Relaxed structures: P63/mmc WSe2(0001) on P-4m2 AlInP2(112) [zincblende (110)]

10 cells of WSe2(0001) on 2 of AlInP2(112), with [1-100] along [1-10]; the film is strained by −1.0% and −2.8% in the plane and +1.3% along its normal. The learned potential PET-MAD placed the film on the substrate, for up to three pairs of terminations. DFT then relaxed up to 6 Å on each side of the interface, with the rest of the substrate held and the rest of the film rigid, and the same atoms of each slab alone.

The interface (18 Al, 18 In, 36 P, 80 Se and 40 W atoms), relaxed in r2SCAN+rVV10:
192
Lattice="5.6563 0 0 0 16.0433 0 0 0 56" pbc="T T F"
P 4.181 5.844 6.559
P 4.181 13.866 6.559
P 3.98 2.04 6.721
P 3.98 10.062 6.721
In 5.264 7.989 7.238
In 5.264 16.011 7.238
Al 5.234 3.911 7.284
Al 5.234 11.933 7.284
In 2.826 5.938 8.734
In 2.826 13.959 8.734
Al 2.815 1.945 8.782
P 1.394 3.85 8.76
Al 2.815 9.967 8.782
P 1.394 11.872 8.76
P 1.422 0.022 8.952
P 1.422 8.043 8.952
P 4.225 1.855 10.735
P 4.225 9.877 10.735
In 5.631 3.963 10.877
P 4.2 6.053 10.905
Al 5.641 7.956 10.869
In 5.631 11.985 10.877
P 4.2 14.075 10.905
Al 5.641 15.978 10.869
In 2.828 1.949 12.849
Al 2.828 5.96 12.849
P 1.414 7.875 12.759
In 2.828 9.971 12.849
Al 2.828 13.982 12.849
P 1.414 15.897 12.759
P 1.414 4.045 12.939
P 1.414 12.067 12.939
P 4.242 5.881 14.765
P 4.242 13.903 14.765
P 4.242 2.051 14.945
Al 0 3.966 14.855
In 0 7.977 14.855
P 4.242 10.073 14.945
Al 0 11.988 14.855
In 0 15.998 14.855
P 1.414 3.887 16.77
P 1.414 11.908 16.77
Al 2.828 1.972 16.86
In 2.828 5.983 16.86
Al 2.828 9.993 16.86
In 2.828 14.004 16.86
P 1.414 0.057 16.95
P 1.414 8.079 16.95
P 4.208 1.879 18.796
In 5.639 3.966 18.841
Al 5.65 8.002 18.848
P 4.209 9.902 18.798
In 5.64 11.989 18.843
Al 5.647 16.02 18.85
P 4.239 6.08 18.957
P 4.235 14.099 18.962
P 1.425 7.908 20.77
P 1.417 15.925 20.775
P 1.431 4.084 20.938
Al 2.84 5.998 20.905
P 1.424 12.1 20.947
Al 2.833 14.019 20.909
In 2.838 1.974 20.962
In 2.845 9.999 20.969
Al 5.273 4.033 22.403
Al 5.264 12.043 22.413
In 5.305 7.959 22.542
In 5.297 15.973 22.552
P 3.99 5.881 22.961
P 3.978 13.891 22.971
P 4.209 2.104 23.098
P 4.191 10.116 23.135
Se 5.624 0.431 26.186
Se 2.769 2.041 26.203
Se 5.622 3.649 26.184
Se 2.779 5.242 26.197
Se 5.632 6.861 26.186
Se 2.793 8.455 26.184
Se 5.644 10.064 26.201
Se 2.793 11.671 26.186
Se 5.634 13.266 26.188
Se 2.781 14.883 26.194
W 1.839 0.436 27.892
W 4.66 2.042 27.867
W 1.836 3.645 27.892
W 4.666 5.252 27.869
W 1.848 6.855 27.883
W 4.675 8.46 27.873
W 1.859 10.063 27.884
W 4.674 11.667 27.874
W 1.85 13.272 27.884
W 4.667 14.872 27.871
Se 5.607 0.437 29.561
Se 2.792 2.041 29.574
Se 5.606 3.646 29.562
Se 2.795 5.251 29.571
Se 5.62 6.854 29.561
Se 2.802 8.457 29.57
Se 5.627 10.063 29.564
Se 2.802 11.668 29.571
Se 5.621 13.271 29.563
Se 2.796 14.875 29.572
Se 3.776 0.436 32.938
Se 0.948 2.04 32.938
Se 3.776 3.645 32.938
Se 0.948 5.249 32.938
Se 3.776 6.853 32.938
Se 0.948 8.458 32.938
Se 3.776 10.062 32.938
Se 0.948 11.666 32.938
Se 3.776 13.271 32.938
Se 0.948 14.875 32.938
W 1.896 0.437 34.627
W 4.724 2.041 34.627
W 1.896 3.646 34.627
W 4.724 5.25 34.627
W 1.896 6.854 34.627
W 4.724 8.458 34.627
W 1.896 10.063 34.627
W 4.724 11.667 34.627
W 1.896 13.271 34.627
W 4.724 14.876 34.627
Se 3.776 0.437 36.315
Se 0.948 2.042 36.315
Se 3.776 3.646 36.315
Se 0.948 5.25 36.315
Se 3.776 6.854 36.315
Se 0.948 8.459 36.315
Se 3.776 10.063 36.315
Se 0.948 11.667 36.315
Se 3.776 13.272 36.315
Se 0.948 14.876 36.315
Se 1.894 0.438 39.567
Se 4.722 2.042 39.567
Se 1.894 3.647 39.567
Se 4.722 5.251 39.567
Se 1.894 6.855 39.567
Se 4.722 8.46 39.567
Se 1.894 10.064 39.567
Se 4.722 11.668 39.567
Se 1.894 13.273 39.567
Se 4.722 14.877 39.567
W 3.774 0.438 41.255
W 0.945 2.042 41.255
W 3.774 3.646 41.255
W 0.945 5.251 41.255
W 3.774 6.855 41.255
W 0.945 8.459 41.255
W 3.774 10.064 41.255
W 0.945 11.668 41.255
W 3.774 13.272 41.255
W 0.945 14.877 41.255
Se 1.894 0.438 42.943
Se 4.723 2.042 42.943
Se 1.894 3.646 42.943
Se 4.723 5.251 42.943
Se 1.894 6.855 42.943
Se 4.723 8.459 42.943
Se 1.894 10.064 42.943
Se 4.723 11.668 42.943
Se 1.894 13.272 42.943
Se 4.723 14.877 42.943
Se 3.789 0.428 46.262
Se 0.961 2.032 46.262
Se 3.789 3.637 46.262
Se 0.961 5.241 46.262
Se 3.789 6.845 46.262
Se 0.961 8.45 46.262
Se 3.789 10.054 46.262
Se 0.961 11.658 46.262
Se 3.789 13.263 46.262
Se 0.961 14.867 46.262
W 1.909 0.429 47.945
W 4.737 2.034 47.945
W 1.909 3.638 47.945
W 4.737 5.242 47.945
W 1.909 6.847 47.945
W 4.737 8.451 47.945
W 1.909 10.055 47.945
W 4.737 11.66 47.945
W 1.909 13.264 47.945
W 4.737 14.868 47.945
Se 3.792 0.429 49.633
Se 0.964 2.034 49.633
Se 3.792 3.638 49.633
Se 0.964 5.242 49.633
Se 3.792 6.847 49.633
Se 0.964 8.451 49.633
Se 3.792 10.055 49.633
Se 0.964 11.66 49.633
Se 3.792 13.264 49.633
Se 0.964 14.868 49.633

The strained slab of P63/mmc WSe2(0001) alone (80 Se and 40 W atoms), relaxed in r2SCAN+rVV10:
120
Lattice="5.6563 0 0 0 16.0433 0 0 0 38.4" pbc="T T F"
Se 5.618 0.45 7.495
Se 2.79 2.054 7.495
Se 5.618 3.658 7.495
Se 2.79 5.263 7.495
Se 5.618 6.867 7.495
Se 2.79 8.471 7.495
Se 5.618 10.076 7.495
Se 2.79 11.68 7.495
Se 5.618 13.284 7.495
Se 2.79 14.889 7.495
W 1.841 0.45 9.182
W 4.669 2.054 9.182
W 1.841 3.658 9.182
W 4.67 5.263 9.182
W 1.841 6.867 9.182
W 4.669 8.471 9.182
W 1.841 10.076 9.182
W 4.67 11.68 9.182
W 1.841 13.284 9.182
W 4.67 14.889 9.182
Se 5.619 0.45 10.868
Se 2.79 2.054 10.868
Se 5.619 3.659 10.868
Se 2.79 5.263 10.868
Se 5.619 6.867 10.868
Se 2.79 8.471 10.868
Se 5.619 10.076 10.868
Se 2.79 11.68 10.868
Se 5.619 13.284 10.868
Se 2.79 14.889 10.868
Se 3.739 0.45 14.153
Se 0.91 2.054 14.153
Se 3.739 3.659 14.153
Se 0.91 5.263 14.153
Se 3.739 6.867 14.153
Se 0.91 8.472 14.153
Se 3.739 10.076 14.153
Se 0.91 11.68 14.153
Se 3.739 13.284 14.153
Se 0.91 14.889 14.153
W 1.858 0.451 15.841
W 4.686 2.055 15.841
W 1.858 3.659 15.841
W 4.686 5.263 15.841
W 1.858 6.868 15.841
W 4.686 8.472 15.841
W 1.858 10.076 15.841
W 4.686 11.681 15.841
W 1.858 13.285 15.841
W 4.686 14.889 15.841
Se 3.739 0.451 17.53
Se 0.91 2.055 17.53
Se 3.739 3.659 17.53
Se 0.91 5.264 17.53
Se 3.739 6.868 17.53
Se 0.91 8.473 17.53
Se 3.739 10.077 17.53
Se 0.91 11.681 17.53
Se 3.739 13.286 17.53
Se 0.91 14.89 17.53
Se 1.856 0.452 20.782
Se 4.684 2.056 20.782
Se 1.856 3.66 20.782
Se 4.684 5.265 20.782
Se 1.856 6.869 20.782
Se 4.684 8.473 20.782
Se 1.856 10.078 20.782
Se 4.684 11.682 20.782
Se 1.856 13.286 20.782
Se 4.684 14.891 20.782
W 3.736 0.451 22.47
W 0.908 2.056 22.47
W 3.736 3.66 22.47
W 0.908 5.264 22.47
W 3.736 6.869 22.47
W 0.908 8.473 22.47
W 3.736 10.077 22.47
W 0.908 11.682 22.47
W 3.736 13.286 22.47
W 0.908 14.89 22.47
Se 1.857 0.452 24.158
Se 4.685 2.056 24.158
Se 1.857 3.66 24.158
Se 4.685 5.264 24.158
Se 1.857 6.869 24.158
Se 4.685 8.473 24.158
Se 1.857 10.077 24.158
Se 4.685 11.682 24.158
Se 1.857 13.286 24.158
Se 4.685 14.89 24.158
Se 3.752 0.442 27.476
Se 0.923 2.046 27.476
Se 3.752 3.65 27.476
Se 0.923 5.255 27.476
Se 3.752 6.859 27.476
Se 0.923 8.463 27.476
Se 3.752 10.068 27.476
Se 0.923 11.672 27.476
Se 3.752 13.276 27.476
Se 0.923 14.881 27.476
W 1.872 0.443 29.16
W 4.7 2.047 29.16
W 1.872 3.652 29.16
W 4.7 5.256 29.16
W 1.872 6.86 29.16
W 4.7 8.465 29.16
W 1.872 10.069 29.16
W 4.7 11.673 29.16
W 1.872 13.278 29.16
W 4.7 14.882 29.16
Se 3.755 0.443 30.848
Se 0.927 2.047 30.848
Se 3.755 3.652 30.848
Se 0.927 5.256 30.848
Se 3.755 6.86 30.848
Se 0.927 8.465 30.848
Se 3.755 10.069 30.848
Se 0.927 11.673 30.848
Se 3.755 13.278 30.848
Se 0.927 14.882 30.848
